Relaxed structures from a DFT study of N2H4 adsorbed on Si(111), with one CH3 on each top Si atom

They can include metastable forms and reference structures, such as a clean host or a free molecule. Learned potentials proposed many of the starting structures, and made any amorphous part.

A slab (C9H40N2Si54), relaxed in r2SCAN+rVV10 with the first 27 atoms held:
105
Lattice="11.531 0 0 -5.7655 9.9862 0 0 0 28" pbc="T T F"
H 1.919 1.111 5
H 5.762 1.111 5
H 9.606 1.111 5
H -0.003 4.44 5
H 3.841 4.44 5
H 7.684 4.44 5
H -1.925 7.769 5
H 1.919 7.769 5
H 5.762 7.769 5
Si 1.922 1.11 6.495
Si 5.766 1.11 6.495
Si 9.609 1.11 6.495
Si 0 4.438 6.495
Si 3.844 4.438 6.495
Si 7.687 4.438 6.495
Si -1.922 7.767 6.495
Si 1.922 7.767 6.495
Si 5.766 7.767 6.495
Si 0 0 7.28
Si 3.844 0 7.28
Si 7.687 0 7.28
Si -1.922 3.329 7.28
Si 1.922 3.329 7.28
Si 5.766 3.329 7.28
Si -3.844 6.657 7.28
Si 0 6.657 7.28
Si 3.844 6.657 7.28
Si 3.842 -0.001 9.629
Si 7.686 0.001 9.629
Si 11.529 0 9.629
Si -1.923 3.329 9.629
Si 1.921 3.329 9.629
Si 5.764 3.329 9.628
Si -0.002 6.657 9.629
Si 3.841 6.659 9.629
Si 7.685 6.657 9.629
Si -0.001 2.219 10.413
Si 3.843 2.219 10.412
Si 7.686 2.22 10.413
Si -1.923 5.548 10.416
Si 1.92 5.548 10.415
Si 5.763 5.548 10.414
Si -3.846 8.875 10.415
Si -0.001 8.876 10.415
Si 3.842 8.877 10.416
Si -0.004 2.217 12.763
Si 3.845 2.219 12.76
Si 7.687 2.218 12.762
Si -1.925 5.547 12.767
Si 1.919 5.547 12.766
Si 5.763 5.548 12.763
Si -3.848 8.873 12.765
Si -0.001 8.875 12.765
Si 3.842 8.873 12.767
Si 1.923 1.109 13.545
Si 5.766 1.109 13.553
Si 9.607 1.106 13.555
Si -0.002 4.436 13.555
Si 3.842 4.436 13.554
Si 7.683 4.436 13.556
Si -1.924 7.767 13.555
Si 1.92 7.765 13.559
Si 5.763 7.764 13.56
C 1.922 1.101 15.451
C 5.767 1.112 15.46
C 9.597 1.147 15.457
C -0.001 4.434 15.464
C 3.838 4.427 15.461
C 7.675 4.449 15.462
C -1.925 7.772 15.463
C 1.921 7.766 15.465
C 5.746 7.757 15.462
H 2.556 0.297 15.831
H 0.913 0.942 15.833
H 8.592 0.985 15.849
H 2.296 2.047 15.849
H 6.175 2.047 15.848
H 9.928 2.13 15.8
H 0.599 3.607 15.849
H 4.441 3.604 15.848
H 2.823 4.311 15.846
H 6.659 4.349 15.847
H 8.088 5.383 15.846
H 4.737 7.585 15.839
H -1.507 8.703 15.849
H 6.374 0.293 15.851
H 10.253 0.395 15.901
H 4.755 0.998 15.85
H 8.268 3.627 15.866
H -1.015 4.33 15.856
H 0.417 5.363 15.857
H 4.244 5.359 15.858
H -1.329 6.947 15.857
H 2.511 6.934 15.854
H 6.39 6.968 15.856
H -2.94 7.671 15.851
H 0.906 7.67 15.856
H 2.349 8.69 15.857
H 6.082 8.709 15.875
H -0.379 2.006 17.692
H 1.131 0.029 18.036
N 0.147 0.174 18.246
N -0.133 1.546 18.56
H 0.687 2.018 18.928
H 5.69 9.613 19.067

A slab (C9H40N2Si54), relaxed in r2SCAN+rVV10 with the first 27 atoms held:
105
Lattice="11.531 0 0 -5.7655 9.9862 0 0 0 28" pbc="T T F"
H 1.919 1.111 5
H 5.762 1.111 5
H 9.606 1.111 5
H -0.003 4.44 5
H 3.841 4.44 5
H 7.684 4.44 5
H -1.925 7.769 5
H 1.919 7.769 5
H 5.762 7.769 5
Si 1.922 1.11 6.495
Si 5.766 1.11 6.495
Si 9.609 1.11 6.495
Si 0 4.438 6.495
Si 3.844 4.438 6.495
Si 7.687 4.438 6.495
Si -1.922 7.767 6.495
Si 1.922 7.767 6.495
Si 5.766 7.767 6.495
Si 0 0 7.28
Si 3.844 0 7.28
Si 7.687 0 7.28
Si -1.922 3.329 7.28
Si 1.922 3.329 7.28
Si 5.766 3.329 7.28
Si -3.844 6.657 7.28
Si 0 6.657 7.28
Si 3.844 6.657 7.28
Si 3.841 0.002 9.629
Si 7.685 -0.001 9.629
Si 11.529 0.001 9.629
Si 1.92 3.33 9.629
Si 5.763 3.329 9.629
Si 9.607 3.328 9.629
Si -0.001 6.659 9.627
Si 3.842 6.658 9.629
Si 7.685 6.658 9.628
Si -0.001 2.22 10.414
Si 3.842 2.22 10.416
Si 7.685 2.218 10.413
Si -1.922 5.548 10.41
Si 1.92 5.549 10.413
Si 5.764 5.548 10.413
Si -3.845 8.877 10.415
Si -0.003 8.877 10.414
Si 3.842 8.877 10.415
Si -0.002 2.219 12.765
Si 3.841 2.217 12.767
Si 7.683 2.217 12.763
Si -1.92 5.549 12.758
Si 1.921 5.547 12.762
Si 5.76 5.546 12.762
Si -3.847 8.876 12.765
Si -0.003 8.878 12.763
Si 3.839 8.876 12.767
Si 7.689 4.439 13.54
Si 1.92 1.109 13.558
Si 5.762 1.109 13.56
Si 9.607 1.111 13.554
Si 0 4.439 13.553
Si 3.84 4.435 13.557
Si -1.924 7.766 13.553
Si 1.917 7.766 13.555
Si 5.762 7.765 13.554
C 7.692 4.425 15.445
C 1.92 1.108 15.464
C 5.746 1.101 15.462
C 9.605 1.117 15.462
C 0.001 4.444 15.459
C 3.827 4.473 15.459
C -1.929 7.757 15.46
C 1.907 7.78 15.462
C 5.764 7.76 15.463
H 4.736 0.928 15.838
H 8.589 1.021 15.849
H 10.027 2.047 15.848
H 8.34 3.631 15.821
H 6.686 4.244 15.828
H 2.821 4.309 15.848
H 0.414 5.377 15.847
H 8.049 5.375 15.848
H 4.155 5.454 15.809
H -1.327 6.933 15.847
H 6.374 6.936 15.841
H -2.944 7.642 15.844
H 0.89 7.681 15.846
H 2.321 8.714 15.845
H 2.512 0.278 15.853
H 6.389 0.312 15.854
H 10.197 0.29 15.857
H 0.905 1.01 15.854
H 2.344 2.034 15.856
H 6.083 2.053 15.876
H 0.604 3.622 15.852
H 4.483 3.721 15.902
H -1.012 4.336 15.85
H 2.5 6.958 15.867
H 4.753 7.644 15.856
H -1.522 8.688 15.857
H 6.176 8.691 15.857
H 5.575 5.402 17.601
H 6.97 3.376 18.096
N 5.985 3.573 18.256
N 5.755 4.968 18.498
H 6.577 5.42 18.889
H 5.704 3.074 19.09

A slab (C9H40N2Si54), relaxed in r2SCAN+rVV10 with the first 27 atoms held:
105
Lattice="11.531 0 0 -5.7655 9.9862 0 0 0 28" pbc="T T F"
H 1.919 1.111 5
H 5.762 1.111 5
H 9.606 1.111 5
H -0.003 4.44 5
H 3.841 4.44 5
H 7.684 4.44 5
H -1.925 7.769 5
H 1.919 7.769 5
H 5.762 7.769 5
Si 1.922 1.11 6.495
Si 5.766 1.11 6.495
Si 9.609 1.11 6.495
Si 0 4.438 6.495
Si 3.844 4.438 6.495
Si 7.687 4.438 6.495
Si -1.922 7.767 6.495
Si 1.922 7.767 6.495
Si 5.766 7.767 6.495
Si 0 0 7.28
Si 3.844 0 7.28
Si 7.687 0 7.28
Si -1.922 3.329 7.28
Si 1.922 3.329 7.28
Si 5.766 3.329 7.28
Si -3.844 6.657 7.28
Si 0 6.657 7.28
Si 3.844 6.657 7.28
Si 0.001 -0.001 9.629
Si 3.845 0 9.629
Si -1.921 3.327 9.629
Si 1.923 3.328 9.629
Si 5.767 3.328 9.629
Si -3.842 6.657 9.629
Si 0.002 6.657 9.628
Si 3.845 6.657 9.629
Si 1.923 9.984 9.629
Si 0.002 2.218 10.415
Si 3.845 2.219 10.417
Si 7.689 2.216 10.414
Si -1.919 5.546 10.411
Si 1.924 5.547 10.414
Si 5.768 5.547 10.414
Si -3.842 8.876 10.415
Si 0.001 8.875 10.414
Si 3.846 8.875 10.415
Si 0.004 2.216 12.765
Si 3.848 2.214 12.768
Si 7.689 2.214 12.764
Si -1.914 5.546 12.76
Si 1.928 5.544 12.763
Si 5.767 5.543 12.763
Si -3.84 8.874 12.766
Si 0.004 8.875 12.763
Si 3.845 8.874 12.766
Si 7.695 4.436 13.543
Si 1.926 1.106 13.559
Si 5.769 1.105 13.56
Si 9.613 1.107 13.555
Si 0.007 4.436 13.554
Si 3.849 4.432 13.558
Si -1.917 7.763 13.554
Si 1.924 7.763 13.556
Si 5.769 7.763 13.554
C 7.7 4.425 15.448
C 1.93 1.105 15.465
C 5.757 1.094 15.462
C 9.615 1.111 15.463
C 0.013 4.438 15.46
C 3.845 4.471 15.461
C -1.917 7.753 15.461
C 1.92 7.774 15.462
C 5.775 7.76 15.463
H 4.748 0.924 15.842
H 10.037 2.041 15.849
H 0.62 3.619 15.849
H 8.344 3.627 15.823
H 6.694 4.252 15.833
H 0.424 5.372 15.848
H 8.065 5.373 15.848
H 4.182 5.45 15.806
H -1.312 6.929 15.845
H 6.382 6.935 15.843
H -2.93 7.637 15.849
H 2.334 8.708 15.846
H 2.522 0.273 15.852
H 6.399 0.302 15.851
H 10.21 0.284 15.855
H 0.917 1.008 15.858
H 8.6 1.012 15.853
H 2.359 2.029 15.857
H 6.098 2.044 15.876
H 4.501 3.715 15.899
H -0.998 4.325 15.855
H 2.841 4.311 15.857
H 2.516 6.952 15.862
H 4.764 7.649 15.858
H 0.906 7.672 15.851
H -1.508 8.684 15.857
H 6.189 8.69 15.855
H 5.472 5.347 17.667
H 6.954 3.358 18.048
N 5.972 3.519 18.255
N 5.709 4.898 18.543
H 6.532 5.367 18.909
H 5.744 2.989 19.087

A slab (C9H40N2Si54), relaxed in r2SCAN+rVV10 with the first 27 atoms held:
105
Lattice="11.531 0 0 -5.7655 9.9862 0 0 0 28" pbc="T T F"
H 1.919 1.111 5
H 5.762 1.111 5
H 9.606 1.111 5
H -0.003 4.44 5
H 3.841 4.44 5
H 7.684 4.44 5
H -1.925 7.769 5
H 1.919 7.769 5
H 5.762 7.769 5
Si 1.922 1.11 6.495
Si 5.766 1.11 6.495
Si 9.609 1.11 6.495
Si 0 4.438 6.495
Si 3.844 4.438 6.495
Si 7.687 4.438 6.495
Si -1.922 7.767 6.495
Si 1.922 7.767 6.495
Si 5.766 7.767 6.495
Si 0 0 7.28
Si 3.844 0 7.28
Si 7.687 0 7.28
Si -1.922 3.329 7.28
Si 1.922 3.329 7.28
Si 5.766 3.329 7.28
Si -3.844 6.657 7.28
Si 0 6.657 7.28
Si 3.844 6.657 7.28
Si 0 0.001 9.629
Si 3.844 0.001 9.629
Si 7.686 0 9.627
Si -1.922 3.329 9.629
Si 1.922 3.329 9.629
Si 5.765 3.33 9.629
Si -3.845 6.658 9.629
Si -0.001 6.657 9.629
Si 3.843 6.658 9.629
Si 0 2.22 10.414
Si 3.844 2.22 10.415
Si 7.687 2.219 10.412
Si -1.923 5.548 10.415
Si 1.922 5.548 10.416
Si 5.765 5.549 10.416
Si -3.842 8.877 10.415
Si 0.001 8.876 10.414
Si 3.843 8.877 10.411
Si 0 2.22 12.764
Si 3.844 2.221 12.766
Si 7.687 2.22 12.761
Si 1.924 5.547 12.767
Si 5.766 5.549 12.766
Si -1.921 5.55 12.766
Si -3.843 8.875 12.765
Si -0.001 8.875 12.763
Si 3.843 8.876 12.76
Si 1.923 1.109 13.553
Si 5.767 1.108 13.552
Si 9.609 1.109 13.55
Si 0.001 4.439 13.555
Si 3.847 4.439 13.562
Si 7.689 4.439 13.552
Si -1.921 7.767 13.559
Si 1.924 7.767 13.554
Si 5.764 7.769 13.553
C 1.922 1.111 15.461
C 5.767 1.101 15.46
C 9.609 1.111 15.458
C -0.003 4.44 15.463
C 3.848 4.431 15.47
C 7.663 4.416 15.456
C -1.907 7.762 15.462
C 1.935 7.768 15.461
C 5.766 7.782 15.456
H 6.372 0.278 15.845
H 10.215 0.292 15.848
H 0.907 1.003 15.849
H 4.754 0.985 15.848
H 8.596 0.996 15.847
H 2.334 2.043 15.85
H 10.016 2.047 15.846
H 8.283 3.605 15.843
H -1.019 4.341 15.85
H 6.639 4.259 15.802
H -1.258 6.971 15.84
H 2.549 6.952 15.847
H -1.538 8.713 15.85
H 2.341 8.704 15.848
H 6.162 8.728 15.829
H 2.522 0.286 15.85
H 6.175 2.034 15.852
H 0.591 3.612 15.855
H 4.418 3.583 15.852
H 2.83 4.351 15.857
H 4.294 5.34 15.877
H 0.416 5.369 15.852
H 8.019 5.356 15.884
H 6.383 6.978 15.859
H -2.902 7.588 15.874
H 0.925 7.649 15.857
H 4.757 7.655 15.853
H 6.757 4.844 18.019
N 7.435 6.694 18.244
H 6.987 7.601 18.21
N 6.405 5.712 18.406
H -3.444 6.697 19.021
H 6.188 5.549 19.384
